Relaxed point defects in BiNb3O16KNa11 (Cm)

Each is one defect in a periodic cell, named by the atoms that it adds and removes. Nearby atoms may have rearranged, and its site needn't be the most stable one. Unless it was free, the lattice is the bulk crystal's, which may come from another functional.

One O vacancy (Bi3K3Na33Nb9O47), relaxed in r2SCAN:
95
Lattice="9.5642 0 5.6199 -7.4656 -6.5459 5.4361 14.9312 0 -10.8721" pbc="T T T"
Na 13.914 -0.023 -8.117
O 12.37 -3.037 -6.579
O 9.659 -1.42 -6.555
O 14.793 -1.534 -6.44
O 12.24 -0.068 -6.382
Na 10.226 -3.273 -5.485
Nb 10.288 -0.006 -5.498
Na 7.478 -1.62 -5.444
Nb 13.082 -1.825 -5.334
Na 18.846 -1.597 -5.344
Bi 15.966 -0.037 -5.279
O 8.126 -6.533 -4.344
O 11.469 -1.546 -4.258
O 14.014 -0.063 -4.268
O 8.247 -3.619 -4.22
O 8.954 -0.028 -4.181
O 13.859 -3.066 -4.142
O 16.754 -1.576 -4.146
Na 6.461 -3.241 -2.841
K 12.281 -6.444 -2.678
Na 9.565 -1.694 -2.698
K 6.685 -0.008 -2.733
Na 9.005 -5.063 -2.629
Na 15.232 -4.895 -2.64
Na 17.868 -3.25 -2.602
Na 20.849 -1.68 -2.62
Na 3.686 -1.617 -2.645
K 17.955 -0.004 -2.581
Na 15.071 -1.66 -2.522
Na 12.482 -3.152 -2.381
O 10.046 -6.541 -1.214
O 4.945 -3.632 -1.185
O 4.545 -0.029 -1.21
O 2.191 -5.13 -1.098
O 10.673 -2.944 -1.08
O 7.333 -5.128 -1.028
O 13.479 -5.055 -1.007
O 18.577 -4.927 -1.008
O 16.197 -3.514 -1.033
O 1.773 -1.408 -0.997
O 7.924 -1.428 -1.033
O 13.063 -1.461 -0.926
O 10.501 -0.002 -0.884
Na 5.747 -1.667 0.044
Nb 8.544 -0.008 0.01
Nb 14.144 -6.459 0.065
Na 11.322 -4.916 0.116
Nb 5.629 -4.817 0.076
Nb 17.004 -4.786 0.113
Na 2.83 -3.279 0.054
Na 8.51 -3.291 0.088
Nb -0.04 -1.679 0.108
Na 14.192 -3.255 0.192
Nb 11.336 -1.742 0.189
Bi 2.969 -0.066 0.169
O 4.009 -5.13 1.146
O 15.267 -5.055 1.234
O 0.73 -2.948 1.249
O 9.698 -1.457 1.237
O 12.767 -6.527 1.346
O 9.261 -5.021 1.287
O 6.43 -3.627 1.263
O 3.726 -1.669 1.322
O 12.101 -2.959 1.391
O 14.968 -1.534 1.382
Na 2.127 -4.932 2.739
Na -0.984 -3.325 2.661
Na 4.785 -6.544 2.846
Na 13.378 -4.873 2.825
Na 10.416 -3.312 2.847
Na 4.791 -3.165 2.765
Na 7.532 -4.91 2.868
Na 1.915 -1.747 2.851
Na 7.786 -1.552 2.853
Na 10.477 0 2.922
O 8.314 -6.515 4.349
O 3.175 -3.58 4.325
O 0.483 -5.14 4.369
O 8.881 -2.859 4.394
O 6.059 -1.335 4.409
O 5.591 -5.058 4.489
Na -1.59 -4.966 5.322
Na 1.056 -3.294 5.524
Na 6.733 -3.223 5.544
Na 9.577 -4.864 5.599
Nb 3.873 -4.76 5.589
Bi 6.756 -6.52 5.681
O -0.317 -6.514 6.719
O 4.79 -6.533 6.676
O 2.245 -5.074 6.65
O 7.827 -1.476 6.692
O 7.501 -4.956 6.814
O 4.643 -3.546 6.783
Na 5.746 -4.94 8.391
O 1.164 -6.487 9.982
